Relaxed surfaces of InScS3 (I41/amd)

Miller indices refer to the conventional cell with roughly a = 7.6 Å, c = 32.1 Å. A slab's termination, or an adsorbate's site, needn't be the most stable one. Unless it was free, the lattice is the bulk crystal's, which may come from another functional.

A (001) slab (8 In, 24 S and 8 Sc atoms), relaxed in r2SCAN:
40
Lattice="7.6357 0 0 0 7.6357 0 0 0 28.4953" pbc="T T F"
S 0 4.06 7.358
S 0 7.394 7.358
S 3.818 4.01 7.663
S 3.818 7.444 7.663
Sc 1.943 5.727 7.819
Sc 5.693 5.727 7.819
In 0 1.909 8.559
In 3.818 0.081 10.195
S 1.917 1.909 10.233
S 5.718 1.909 10.233
In 3.818 3.737 10.195
S 2.005 5.727 10.304
S 5.631 5.727 10.304
In 0 5.727 11.755
S 3.818 0.151 12.764
S 3.818 3.667 12.764
Sc 2.047 1.909 12.87
Sc 5.588 1.909 12.87
S 0 0.179 13.036
S 0 3.638 13.036
S 1.73 1.909 15.46
S 5.906 1.909 15.46
Sc 0 3.956 15.625
Sc 0 7.497 15.625
S 1.758 5.727 15.731
S 5.878 5.727 15.731
In 3.818 1.909 16.741
S 3.818 3.914 18.191
S 3.818 7.54 18.191
S 0 3.826 18.262
In 1.828 5.727 18.3
In 5.808 5.727 18.3
S 0 7.627 18.262
In 0 1.909 19.936
Sc 3.818 3.852 20.676
Sc 3.818 7.602 20.676
S 2.101 5.727 20.832
S 5.535 5.727 20.832
S 2.151 1.909 21.137
S 5.485 1.909 21.137

A (110) slab (16 In, 48 S and 16 Sc atoms), relaxed in r2SCAN:
80
Lattice="10.7985 0 0 -5.3992 16.0684 0 0 0 25.9439" pbc="T T F"
S 0.23 15.94 7.342
S 2.459 2.492 7.545
S 10.344 0.165 7.56
S 0.274 5.265 7.628
S 5.004 5.502 7.655
S 8.192 3.022 7.803
In 7.872 0.565 7.872
Sc -0.102 2.741 7.961
Sc 2.744 4.889 7.981
In 4.229 1.273 8.767
Sc 5.419 5.537 9.999
In 5.39 15.831 10.031
In -0.058 5.454 10.128
S 5.308 8.114 10.103
S -0.15 13.15 10.113
S -2.548 10.777 10.216
S -2.76 15.874 10.197
S 5.469 2.869 10.313
Sc 8.075 2.898 10.314
S 8.174 0.176 10.392
S -0.162 2.814 10.402
S 2.739 5.552 10.373
S 0.162 8.035 10.406
S 5.615 13.356 10.363
S 8.038 5.439 10.477
S 2.482 10.633 10.486
In 2.825 8.123 10.664
Sc -0.034 10.672 10.708
Sc -2.669 13.253 10.656
In 1.293 14.544 11.496
In 6.723 9.432 11.616
S 0.016 0.003 12.742
S 5.29 0.118 12.748
S 2.761 2.634 12.817
S 5.443 5.346 12.808
In 2.627 0.086 12.876
Sc 5.295 2.766 12.937
S 7.92 2.839 12.925
S -0.162 5.49 12.862
Sc 5.325 13.452 12.877
Sc 2.595 10.8 13.007
S 5.22 10.873 13.019
Sc 8.025 5.417 13.067
In -0.073 8.12 13.068
S 0.061 10.669 13.127
S 2.743 13.38 13.135
S -2.861 13.524 13.082
S -2.684 8.037 13.202
S 2.59 8.152 13.196
In 9.423 1.398 14.327
In 3.992 6.509 14.448
Sc 2.666 2.638 15.235
In 5.525 0.089 15.28
Sc 0.031 5.219 15.288
S 2.862 0.001 15.538
S 5.182 2.599 15.458
S -2.862 10.849 15.542
S 5.338 13.473 15.467
S 8.315 5.321 15.581
S 5.475 8.21 15.551
S 2.77 10.903 15.631
Sc 5.375 10.933 15.63
S 0.039 13.586 15.571
S 0.151 2.742 15.728
S -0.061 7.839 15.747
S 8.008 0.08 15.841
S 2.55 5.116 15.831
In -2.758 13.488 15.816
In 8.09 7.797 15.913
Sc 2.72 13.571 15.945
In 1.53 9.307 17.177
Sc -2.801 10.775 17.983
Sc 0.045 12.923 17.963
In 5.173 8.599 18.072
S 5.493 11.057 18.141
S -2.425 13.299 18.316
S 2.304 13.536 18.289
S 7.644 8.199 18.384
S -0.241 10.526 18.399
S 2.93 7.905 18.602

A (112) slab (16 In, 48 S and 16 Sc atoms), relaxed in r2SCAN with the first 28 atoms held:
80
Lattice="10.7985 0 0 0 16.9512 0 0 0 24.4209" pbc="T T F"
S 0.123 0.877 10.242
S 5.277 9.353 10.242
Sc 10.698 3.395 10.852
S 8.198 3.504 10.891
Sc 5.5 11.871 10.852
S 8 11.98 10.891
S 2.577 3.221 11.029
S 2.822 11.697 11.029
S 10.757 5.865 11.745
S 5.441 14.341 11.745
In 8.099 5.896 11.799
In 8.099 14.372 11.799
S 5.441 5.927 11.853
S 10.757 14.402 11.853
S 2.577 0.095 12.568
S 2.822 8.571 12.568
S 8 8.288 12.707
Sc 5.5 8.397 12.745
S 8.198 16.763 12.707
Sc 10.698 16.872 12.745
S 0.123 2.439 13.356
S 5.277 10.915 13.356
In 1.35 6.851 13.544
In 4.049 15.327 13.544
Sc 2.8 2.471 13.602
S 5.3 2.581 13.637
Sc 2.599 10.947 13.602
S 0.099 11.057 13.637
S 3.111 1.609 7.642
S 7.906 1.9 7.627
S 2.288 10.085 7.642
S 8.292 10.376 7.627
Sc 5.378 2.074 8.034
Sc 0.021 10.55 8.034
S 5.574 4.5 8.272
S 10.624 12.975 8.272
S 10.606 4.36 8.475
S 5.591 12.835 8.475
Sc 8.101 4.242 8.562
Sc 8.097 12.717 8.562
S 2.62 6.895 8.993
S 2.779 15.371 8.993
S 8.285 6.818 9.292
S 7.913 15.294 9.292
In 0.149 6.709 9.392
In 5.25 15.185 9.392
In 8.279 0.799 9.871
Sc 2.748 0.856 9.897
Sc 2.652 9.332 9.897
In 7.918 9.274 9.871
S 5.464 0.745 10.117
In 3.937 5.1 10.066
S 10.734 9.221 10.117
In 1.462 13.576 10.066
S 2.777 4.978 14.315
S 2.622 13.453 14.315
S 8.114 5.104 14.428
S 8.084 13.58 14.428
In 5.461 4.982 14.654
In 10.736 13.458 14.654
S 5.641 7.482 15.108
Sc 8.165 7.732 15.091
S 10.557 15.958 15.108
Sc 8.033 16.208 15.091
In 9.612 3.221 15.397
S 10.694 7.645 15.381
In 6.586 11.697 15.397
S 5.504 16.121 15.381
S 2.788 1.439 15.853
Sc 5.327 1.715 15.87
S 2.611 9.914 15.853
Sc 0.072 10.191 15.87
S 7.925 1.519 16.169
S 8.273 9.995 16.169
In 2.476 3.799 16.609
In 2.923 12.274 16.609
S 4.935 4.047 17.05
S 0.464 12.523 17.05
S 0.166 4.098 17.25
S 5.233 12.574 17.25

A (211) slab (32 In, 96 S and 32 Sc atoms), relaxed in r2SCAN with the first 60 atoms held:
160
Lattice="16.9512 0 0 -5.1592 16.2758 0 0 0 28.4739" pbc="T T F"
Sc 4.255 3.006 11.683
S 6.725 3.868 11.924
S 4.234 12.034 11.933
S 12.709 12.061 11.855
S 15.262 3.97 11.96
In 0.955 0.303 12.057
Sc -1.735 12.817 12.058
Sc 6.741 12.75 12.248
Sc 0.781 4.792 12.311
S 3.299 5.442 12.303
S 11.917 5.7 12.419
S 9.117 13.8 12.38
S 0.642 13.718 12.612
In 14.372 6.347 12.751
S 5.991 15.251 12.891
S -0.125 6.993 13.084
S -2.484 15.17 13.122
S 8.493 7.251 13.199
Sc 11.011 7.901 13.191
Sc -0.108 16.219 13.255
In 10.837 12.391 13.446
Sc 8.367 16.153 13.445
S 13.481 8.724 13.543
S 16.034 0.632 13.648
S 7.558 0.66 13.569
S 5.067 8.826 13.579
Sc 7.537 9.687 13.819
S 4.364 2.213 14.054
S 12.84 2.147 14.241
S 10.055 10.189 14.233
In 4.081 6.667 14.295
S 1.721 10.463 14.304
In 6.756 3.037 14.449
In 15.231 3.037 14.449
In 4.176 11.175 14.449
S 6.631 11.887 14.595
In 4.271 15.683 14.604
S 0.672 3.927 14.657
S -1.703 12.161 14.666
S 9.148 3.861 14.844
Sc 0.816 12.663 15.079
S 5.953 5.414 15.329
S 14.429 5.442 15.251
S 3.286 13.524 15.319
S 11.823 13.626 15.355
Sc -0.015 6.197 15.454
In -2.485 9.959 15.452
Sc 8.461 6.131 15.644
Sc -2.659 14.449 15.707
S -0.14 15.099 15.699
S 10.837 7.18 15.776
S 8.477 15.356 15.815
S 2.361 7.099 16.008
In 10.932 16.003 16.147
S 7.711 8.632 16.286
S 1.595 0.374 16.479
S -0.765 8.55 16.518
S 10.212 0.632 16.595
Sc 12.731 1.282 16.587
Sc 1.612 9.6 16.65
S 7.43 8.477 6.425
In 7.478 11.01 6.997
S 9.973 14.889 7.416
S 2.06 1.22 7.529
S 3.229 7.368 7.521
In 5.547 8.18 7.769
S 11.086 0.912 8.025
In 4.8 1.218 8.041
In 8.758 0.403 8.134
S -0.034 9.03 8.095
In -0.089 0.321 8.205
S 10.479 13.027 8.229
S 15.992 2.614 8.317
S 7.768 2.549 8.53
Sc 2.401 9.55 8.598
S 13.528 10.615 8.551
S 4.803 10.462 8.669
S 1.488 12.007 8.816
S 12.511 4.234 8.858
Sc 1.556 3.228 8.952
Sc -0.942 11.173 9.051
Sc 10.251 3.187 9.193
S 3.957 3.881 9.159
In 12.839 12.858 9.423
S 9.484 5.604 9.475
S -1.725 13.583 9.648
S 0.84 5.541 9.77
Sc 3.31 6.273 9.828
S 6.836 13.851 9.809
Sc 9.149 14.548 9.932
In 14.218 2.911 10
Sc 11.828 6.389 10.144
S 5.77 7.228 10.193
S 3.353 15.352 10.173
S 14.423 7.269 10.294
S 11.787 15.22 10.283
In -0.051 7.99 10.41
Sc 5.963 16.107 10.454
S 13.567 0.587 10.754
S 2.433 8.57 10.841
S 11.063 8.689 10.776
In 2.266 13.076 10.845
S 5.22 0.809 10.855
In 13.427 9.59 10.949
In 7.702 1.613 11.133
In 5.16 9.689 11.069
In 7.775 6.026 11.181
S 10.193 2.093 11.344
S 1.717 2.483 11.332
S -1.006 10.441 11.404
S 7.523 10.498 11.426
S 15.19 2.086 16.891
Sc 10.1 9.455 16.852
S 6.724 2.264 17.032
In 12.659 5.924 16.961
S 12.586 10.333 16.984
S 4.096 10.496 17.004
Sc 9.188 3.062 17.348
S 3.338 4.011 17.305
S 11.779 3.613 17.442
S 0.754 11.855 17.451
S 9.4 11.874 17.542
In 5.854 0.039 17.748
In 5.722 4.73 18.004
S 8.259 5.273 18.008
In 5.9 9.041 17.969
S -0.02 5.453 18.123
In 11.89 12.685 18.065
S -2.723 13.645 18.066
S 6.012 13.761 18.16
In 2.945 12.598 18.356
Sc 2.532 6.203 18.467
S 10.86 15.032 18.594
In 8.454 14.181 18.698
S 4.906 7.01 18.794
S 2.596 15.107 18.787
Sc -3.503 15.933 18.775
S 13.553 6.96 18.902
Sc 4.949 16.028 18.874
In -0.944 3.257 19.007
Sc -0.921 7.843 18.951
S 1.512 8.451 18.982
S 12.655 0.398 19.061
S 10.287 8.738 19.183
S 4.013 0.386 19.351
Sc 3.154 2.778 19.384
In 12.797 9.435 19.461
S 9.68 2.055 19.731
Sc 12.128 2.682 19.723
S 0.88 1.828 19.902
S 7.016 10.028 19.907
Sc 9.425 11.013 19.883
Sc 6.061 12.26 20.127
S -1.891 9.546 20.341
S 11.815 11.677 20.378
S 5.066 3.993 20.501
S 14.179 3.592 20.557
S 3.725 12.157 20.608
S 3.181 4.888 20.716
S 8.304 13.088 20.957
